Relaxed structures from a DFT study of the Σ11 (554)/(-1-18)[1-10] asymmetric tilt grain boundary in fcc Cu

They can include metastable forms and reference structures, such as a clean host or a free molecule. Learned potentials proposed many of the starting structures, and made any amorphous part.

One form of the boundary (Cu150), relaxed in r2SCAN:
150
Lattice="2.5284 0 0 0 20.5406 0.0065 0 -5.7205 33.3098" pbc="T T T"
Cu 1.264 0 0
Cu 0 2.157 0.34
Cu 1.264 4.343 0.586
Cu 0 6.528 0.783
Cu 1.264 8.715 0.931
Cu 0 10.893 1.089
Cu 1.264 13.072 1.233
Cu 0 15.251 1.39
Cu 1.264 17.447 1.608
Cu 0 19.621 1.926
Cu 1.264 1.23 2.299
Cu 0 3.415 2.56
Cu 1.264 5.592 2.791
Cu 0 7.793 2.944
Cu 1.264 9.968 3.11
Cu 0 12.145 3.258
Cu 1.264 14.306 3.397
Cu 0 16.476 3.538
Cu 1.264 18.674 3.83
Cu 0 0.26 4.247
Cu 1.264 2.488 4.521
Cu 0 4.66 4.806
Cu 1.264 6.889 4.936
Cu 0 9.075 5.137
Cu 1.264 11.26 5.275
Cu 0 13.437 5.442
Cu 1.264 15.567 5.546
Cu 0 17.65 5.67
Cu 1.264 -0.809 6.237
Cu 0 1.458 6.396
Cu 1.264 3.722 6.856
Cu 0 6.012 6.911
Cu 1.264 8.189 7.15
Cu 0 10.419 7.301
Cu 1.264 12.591 7.428
Cu 0 15.015 7.6
Cu 0 17.949 7.966
Cu 0 -0.115 8.291
Cu 0 2.341 8.63
Cu 0 4.749 8.935
Cu 0 7.26 9.182
Cu 1.264 9.518 9.265
Cu 1.264 13.85 9.428
Cu 1.264 16.371 9.415
Cu 0 11.702 9.611
Cu 1.264 -1.613 9.868
Cu 1.264 0.86 10.23
Cu 1.264 3.305 10.593
Cu 1.264 5.751 10.87
Cu 0 14.996 11.134
Cu 1.264 8.139 11.26
Cu 0 17.446 11.388
Cu 1.264 10.57 11.53
Cu 0 -0.621 11.814
Cu 1.264 12.98 11.821
Cu 0 1.826 12.202
Cu 0 4.274 12.546
Cu 0 6.692 12.893
Cu 1.264 15.944 12.945
Cu 0 9.146 13.213
Cu 1.264 -2.113 13.364
Cu 0 11.594 13.527
Cu 1.264 0.337 13.795
Cu 0 14.05 13.874
Cu 1.264 2.781 14.176
Cu 1.264 5.219 14.532
Cu 0 16.827 14.792
Cu 1.264 7.672 14.857
Cu 1.264 10.13 15.182
Cu 0 -1.169 15.361
Cu 1.264 12.59 15.517
Cu 0 1.283 15.792
Cu 1.264 15.046 15.927
Cu 0 3.729 16.162
Cu 0 6.186 16.494
Cu 1.264 -2.855 16.656
Cu 0 8.644 16.817
Cu 0 11.102 17.149
Cu 1.264 -0.215 17.385
Cu 0 13.547 17.52
Cu 1.264 2.241 17.794
Cu 0 16 17.95
Cu 1.264 4.701 18.129
Cu 0 -1.997 18.52
Cu 1.264 7.158 18.455
Cu 1.264 9.611 18.78
Cu 1.264 12.049 19.135
Cu 0 0.78 19.437
Cu 1.264 14.494 19.516
Cu 0 3.236 19.784
Cu 1.264 16.944 19.948
Cu 0 5.685 20.099
Cu 1.264 -1.114 20.367
Cu 0 8.139 20.418
Cu 0 10.556 20.766
Cu 0 13.004 21.11
Cu 1.264 1.851 21.491
Cu 0 15.451 21.498
Cu 1.264 4.26 21.782
Cu 0 -2.616 21.924
Cu 1.264 6.691 22.051
Cu 0 -0.165 22.177
Cu 1.264 9.08 22.442
Cu 1.264 11.526 22.719
Cu 1.264 13.97 23.081
Cu 1.264 16.444 23.444
Cu 0 3.129 23.701
Cu 1.264 -1.541 23.896
Cu 1.264 0.98 23.883
Cu 1.264 5.313 24.047
Cu 0 7.57 24.13
Cu 0 10.081 24.376
Cu 0 12.489 24.681
Cu 0 14.946 25.021
Cu 0 -3.119 25.346
Cu 0 -0.184 25.712
Cu 1.264 2.24 25.883
Cu 0 4.412 26.011
Cu 1.264 6.641 26.161
Cu 0 8.818 26.401
Cu 1.264 11.108 26.456
Cu 0 13.373 26.915
Cu 1.264 15.64 27.075
Cu 0 -2.819 27.642
Cu 1.264 -0.737 27.766
Cu 0 1.394 27.869
Cu 1.264 3.571 28.037
Cu 0 5.755 28.175
Cu 1.264 7.942 28.375
Cu 0 10.171 28.505
Cu 1.264 12.342 28.791
Cu 0 14.57 29.065
Cu 1.264 -3.844 29.482
Cu 0 -1.646 29.773
Cu 1.264 0.524 29.915
Cu 0 2.685 30.054
Cu 1.264 4.862 30.202
Cu 0 7.038 30.367
Cu 1.264 9.239 30.521
Cu 0 11.416 30.752
Cu 1.264 13.6 31.013
Cu 0 -4.791 31.386
Cu 1.264 -2.617 31.704
Cu 0 -0.42 31.921
Cu 1.264 1.759 32.079
Cu 0 3.938 32.223
Cu 1.264 6.115 32.381
Cu 0 8.302 32.528
Cu 1.264 10.488 32.726
Cu 0 12.674 32.971

One form of the boundary (Cu148), relaxed in r2SCAN:
148
Lattice="2.5284 0 0 0 20.5406 -0.0153 0 -8.3107 32.8781" pbc="T T T"
Cu 0.632 1.089 0.063
Cu 1.896 3.269 0.196
Cu 0.632 5.477 0.353
Cu 1.896 7.665 0.616
Cu 0.632 9.807 0.988
Cu 1.896 11.959 1.332
Cu 0.632 14.126 1.62
Cu 1.896 16.34 1.793
Cu 0.632 18.529 1.958
Cu 1.896 0.174 2.094
Cu 0.632 2.342 2.22
Cu 1.896 4.513 2.313
Cu 0.632 6.724 2.535
Cu 1.896 8.843 2.952
Cu 0.632 11.038 3.278
Cu 1.896 13.195 3.615
Cu 0.632 15.427 3.765
Cu 1.896 17.624 3.972
Cu 0.632 -0.72 4.105
Cu 1.896 1.478 4.267
Cu 0.632 3.632 4.366
Cu 1.896 5.731 4.396
Cu 0.632 7.783 4.95
Cu 1.896 10.003 5.151
Cu 0.632 12.246 5.648
Cu 1.896 14.537 5.726
Cu 0.632 16.716 5.973
Cu 1.896 18.95 6.127
Cu 0.632 0.582 6.242
Cu 1.896 2.981 6.406
Cu 1.896 5.864 6.713
Cu 1.896 8.369 7.03
Cu 1.896 10.836 7.401
Cu 1.896 13.249 7.73
Cu 1.896 15.769 7.994
Cu 0.632 18.031 8.084
Cu 0.632 1.818 8.247
Cu 0.632 4.325 8.212
Cu 1.896 -0.326 8.432
Cu 0.632 6.87 8.614
Cu 0.632 9.342 8.982
Cu 0.632 11.795 9.367
Cu 0.632 14.25 9.663
Cu 1.896 2.957 9.952
Cu 0.632 16.642 10.07
Cu 1.896 5.4 10.165
Cu 0.632 -1.466 10.348
Cu 0.632 0.944 10.642
Cu 1.896 7.863 10.568
Cu 1.896 10.311 10.959
Cu 1.896 12.766 11.32
Cu 1.896 15.187 11.689
Cu 0.632 3.907 11.76
Cu 1.896 -2.897 12.025
Cu 0.632 6.371 12.129
Cu 1.896 -0.446 12.347
Cu 0.632 8.82 12.546
Cu 1.896 2.012 12.696
Cu 0.632 11.268 12.934
Cu 0.632 13.707 13.311
Cu 1.896 4.795 13.615
Cu 0.632 16.161 13.658
Cu 0.632 -1.918 13.997
Cu 1.896 7.305 14.107
Cu 0.632 0.547 14.338
Cu 1.896 9.762 14.533
Cu 0.632 3.01 14.748
Cu 1.896 12.208 14.925
Cu 1.896 14.662 15.283
Cu 0.632 5.666 15.493
Cu 1.896 -3.416 15.623
Cu 1.896 -0.952 15.966
Cu 0.632 8.241 16.1
Cu 1.896 1.504 16.338
Cu 0.632 10.701 16.534
Cu 1.896 3.964 16.772
Cu 0.632 13.157 16.906
Cu 0.632 15.621 17.249
Cu 1.896 6.54 17.378
Cu 0.632 -2.457 17.589
Cu 0.632 -0.002 17.947
Cu 1.896 9.196 18.124
Cu 0.632 2.443 18.339
Cu 1.896 11.659 18.534
Cu 0.632 4.901 18.765
Cu 1.896 14.123 18.875
Cu 1.896 -3.956 19.214
Cu 0.632 7.41 19.257
Cu 1.896 -1.502 19.561
Cu 1.896 0.937 19.938
Cu 0.632 10.193 20.176
Cu 1.896 3.386 20.326
Cu 0.632 12.651 20.525
Cu 1.896 5.834 20.743
Cu 0.632 15.102 20.847
Cu 1.896 8.298 21.112
Cu 0.632 -2.981 21.183
Cu 0.632 -0.56 21.552
Cu 0.632 1.894 21.913
Cu 1.896 11.262 22.23
Cu 0.632 4.342 22.304
Cu 1.896 13.671 22.524
Cu 0.632 6.806 22.707
Cu 1.896 -4.437 22.802
Cu 0.632 9.248 22.92
Cu 1.896 -2.044 23.209
Cu 1.896 0.41 23.505
Cu 1.896 2.863 23.89
Cu 1.896 5.335 24.258
Cu 0.632 12.531 24.439
Cu 1.896 10.387 24.625
Cu 1.896 7.88 24.66
Cu 1.896 -5.826 24.788
Cu 0.632 -3.564 24.878
Cu 0.632 -1.044 25.142
Cu 0.632 1.369 25.47
Cu 0.632 3.836 25.842
Cu 0.632 6.341 26.159
Cu 0.632 9.225 26.466
Cu 1.896 11.624 26.63
Cu 0.632 -6.745 26.745
Cu 1.896 -4.511 26.899
Cu 0.632 -2.332 27.146
Cu 1.896 -0.04 27.224
Cu 0.632 2.203 27.721
Cu 1.896 4.422 27.921
Cu 0.632 6.475 28.475
Cu 1.896 8.573 28.506
Cu 0.632 10.727 28.605
Cu 1.896 12.925 28.767
Cu 0.632 -5.419 28.9
Cu 1.896 -3.222 29.107
Cu 0.632 -0.989 29.257
Cu 1.896 1.167 29.594
Cu 0.632 3.363 29.92
Cu 1.896 5.481 30.337
Cu 0.632 7.692 30.559
Cu 1.896 9.864 30.651
Cu 0.632 12.031 30.778
Cu 1.896 -6.324 30.914
Cu 0.632 -4.134 31.079
Cu 1.896 -1.921 31.252
Cu 0.632 0.246 31.54
Cu 1.896 2.398 31.884
Cu 0.632 4.541 32.256
Cu 1.896 6.728 32.518
Cu 0.632 8.936 32.676
Cu 1.896 11.117 32.808

One form of the boundary (Cu148), relaxed in r2SCAN:
148
Lattice="2.5284 0 0 0 20.5406 -0.0058 0 -8.5702 32.8892" pbc="T T T"
Cu 0.632 1.084 0.023
Cu 1.896 3.27 0.112
Cu 0.632 5.468 0.301
Cu 1.896 7.652 0.591
Cu 0.632 9.802 0.97
Cu 1.896 11.943 1.359
Cu 0.632 14.144 1.635
Cu 1.896 16.347 1.878
Cu 0.632 18.537 2.038
Cu 1.896 0.161 2.12
Cu 0.632 2.34 2.128
Cu 1.896 4.533 2.24
Cu 0.632 6.687 2.519
Cu 1.896 8.85 2.898
Cu 0.632 10.971 3.324
Cu 1.896 13.196 3.559
Cu 0.632 15.425 3.842
Cu 1.896 17.656 4.068
Cu 0.632 -0.713 4.234
Cu 1.896 1.495 4.2
Cu 0.632 3.65 4.189
Cu 1.896 5.714 4.48
Cu 0.632 7.79 4.756
Cu 1.896 9.921 5.335
Cu 0.632 12.2 5.477
Cu 1.896 14.402 5.757
Cu 0.632 16.734 6.015
Cu 0.632 0.774 6.247
Cu 1.896 3.141 6.195
Cu 1.896 -1.517 6.396
Cu 0.632 5.612 6.604
Cu 0.632 8.294 7.043
Cu 0.632 10.751 7.402
Cu 0.632 13.3 7.722
Cu 1.896 15.575 7.862
Cu 1.896 1.735 8.17
Cu 1.896 4.26 8.324
Cu 0.632 17.747 8.306
Cu 0.632 -0.37 8.508
Cu 1.896 6.743 8.543
Cu 1.896 9.24 8.988
Cu 1.896 11.707 9.335
Cu 1.896 14.089 9.788
Cu 0.632 2.813 9.948
Cu 1.896 16.5 10.121
Cu 0.632 5.309 10.203
Cu 1.896 -1.63 10.31
Cu 0.632 7.745 10.543
Cu 1.896 0.793 10.597
Cu 0.632 10.198 10.952
Cu 0.632 12.609 11.37
Cu 0.632 15.054 11.747
Cu 1.896 3.79 11.758
Cu 0.632 -3.024 12.051
Cu 1.896 6.27 12.146
Cu 0.632 -0.58 12.318
Cu 1.896 8.701 12.542
Cu 0.632 1.877 12.658
Cu 1.896 11.125 12.965
Cu 1.896 13.568 13.349
Cu 0.632 4.685 13.612
Cu 1.896 16.035 13.69
Cu 1.896 -2.035 14
Cu 0.632 7.195 14.124
Cu 1.896 0.426 14.315
Cu 0.632 9.63 14.559
Cu 1.896 2.886 14.721
Cu 0.632 12.071 14.954
Cu 0.632 14.532 15.305
Cu 1.896 5.551 15.495
Cu 0.632 -3.534 15.633
Cu 0.632 -1.065 15.959
Cu 1.896 8.118 16.132
Cu 0.632 1.39 16.319
Cu 1.896 10.571 16.568
Cu 0.632 3.843 16.754
Cu 1.896 13.026 16.927
Cu 1.896 15.495 17.254
Cu 0.632 6.41 17.391
Cu 1.896 -2.571 17.582
Cu 1.896 -0.11 17.933
Cu 0.632 9.075 18.166
Cu 1.896 2.331 18.328
Cu 0.632 11.535 18.572
Cu 1.896 4.766 18.763
Cu 0.632 13.996 18.887
Cu 0.632 -4.074 19.196
Cu 1.896 7.277 19.275
Cu 0.632 -1.607 19.538
Cu 0.632 0.836 19.922
Cu 1.896 10.084 20.229
Cu 0.632 3.26 20.344
Cu 1.896 12.541 20.569
Cu 0.632 5.691 20.74
Cu 1.896 14.985 20.836
Cu 1.896 -3.093 21.14
Cu 0.632 8.171 21.129
Cu 1.896 -0.648 21.516
Cu 1.896 1.763 21.935
Cu 1.896 4.216 22.344
Cu 0.632 11.168 22.29
Cu 0.632 13.591 22.577
Cu 1.896 6.652 22.683
Cu 0.632 -4.539 22.765
Cu 1.896 9.148 22.938
Cu 0.632 -2.128 23.099
Cu 0.632 0.254 23.552
Cu 0.632 2.721 23.899
Cu 0.632 5.218 24.343
Cu 1.896 12.331 24.379
Cu 1.896 -5.786 24.581
Cu 0.632 7.701 24.563
Cu 0.632 10.226 24.717
Cu 0.632 -3.614 25.025
Cu 1.896 -1.339 25.165
Cu 1.896 1.21 25.485
Cu 1.896 3.667 25.844
Cu 1.896 6.349 26.283
Cu 0.632 13.478 26.491
Cu 1.896 11.187 26.64
Cu 0.632 8.82 26.691
Cu 1.896 -4.772 26.871
Cu 0.632 -2.441 27.13
Cu 1.896 -0.239 27.41
Cu 0.632 2.04 27.552
Cu 1.896 4.171 28.13
Cu 0.632 6.247 28.406
Cu 1.896 8.311 28.697
Cu 0.632 10.466 28.686
Cu 1.896 12.674 28.652
Cu 0.632 -5.695 28.818
Cu 1.896 -3.464 29.044
Cu 0.632 -1.235 29.327
Cu 1.896 0.99 29.563
Cu 0.632 3.111 29.989
Cu 1.896 5.274 30.368
Cu 0.632 7.428 30.647
Cu 1.896 -6.576 30.848
Cu 1.896 9.621 30.759
Cu 0.632 11.8 30.767
Cu 0.632 -4.386 31.009
Cu 1.896 -2.183 31.251
Cu 0.632 0.018 31.528
Cu 1.896 2.159 31.916
Cu 0.632 4.309 32.296
Cu 1.896 6.493 32.586
Cu 0.632 8.691 32.775
Cu 1.896 10.877 32.863
